LaSn2 (P-3m1)

LaSn2 was modelled from SrSn2 (P-3m1; itself a constructed crystal) by replacing Sr by La.

The geometry is from PBEsol (our DFT code, 420 eV cutoff) under symmetry constraints. Values from the hybrid HSE06 (our DFT code) follow a separate relaxation.

Computing times, on virtual CPUs of a shared AMD EPYC server
Method | k-points | One run
PBEsol (our DFT code) | 9×9×7 | 16 s on 1 CPU
r2SCAN (our DFT code) | 9×9×7 | 17 s on 1 CPU
HSE06 (our DFT code) | 9×9×7 | 41 s on 4 CPUs
One run is the wall time to compute the 3-atom cell from scratch, at fixed geometry with those k-points, plus any analysis of its bands, orbitals and charges, which differs between methods.

The cell's proportions changed by 35% as it relaxed. A machine-learned potential finds that this structure, once disturbed, distorts and gains at least 11 meV per atom. PBEsol: This metal's shear constants change too much with the k-mesh or smearing to give. The plasma energy is the unscreened one, from the bands' slopes on the Fermi surface, which was sampled on a fine grid of its own, and not on the k-mesh. It is not the plasmon's energy, which is shifted by transitions between bands. Among metals that have been measured, Drude fits to optical data mostly come within 10% of such values for simple and noble metals. They are up to about 40% lower for transition metals and their compounds, and lower still for strongly correlated ones. The mean over directions is a root mean square. The product ρλ of resistivity and mean free path follows from the Fermi surface alone, which was sampled on a fine grid of its own, and not on the k-mesh. It assumes one mean free path λ for all electrons, and gives neither ρ nor λ by itself. The smaller it is, the less resistivity a thin film's or wire's surfaces add. As a guide to real films it is rough: among metals that have been measured, fits to resistivity against thickness match it for some, and are larger for most, at times tenfold. The mean over directions is a harmonic one, and can be far from the value in any one direction: here the values in the basal plane and along c differ by a factor of up to 1.5. HSE06 tends to make a metal's bands too wide and its moments too large, so a GGA is often nearer to measurement.

The crystal is trigonal (P-3m1). Its primitive cell in fractional coordinates:
a, b, c = 4.891, 4.891, 4.204 Å; α, β, γ = 90°, 90°, 120°
La 0 0 0
Sn 0.3333 0.6667 0.4235
Sn 0.6667 0.3333 0.5765

At 0 K, the machine-learned potential PET-MAD-S 1.6 finds no imaginary vibration in a supercell of 24 atoms.

Formation energy (eV/atom): PBEsol gives −0.588, HSE06 gives −0.579
Volume per atom (Å³): PBEsol gives 29.03, HSE06 gives 30.15
Drude plasma energy (mean over directions), in eV: PBEsol gives 4.92
Resistivity times mean free path, ρλ (mean over directions), in 10⁻¹⁶ Ω m²: PBEsol gives 13.4

It has no band gap in PBEsol. It has none in HSE06 either. Local-orbital vdW-DF2 in the program SIESTA disagrees on the volume per atom, giving 34.90 Å³.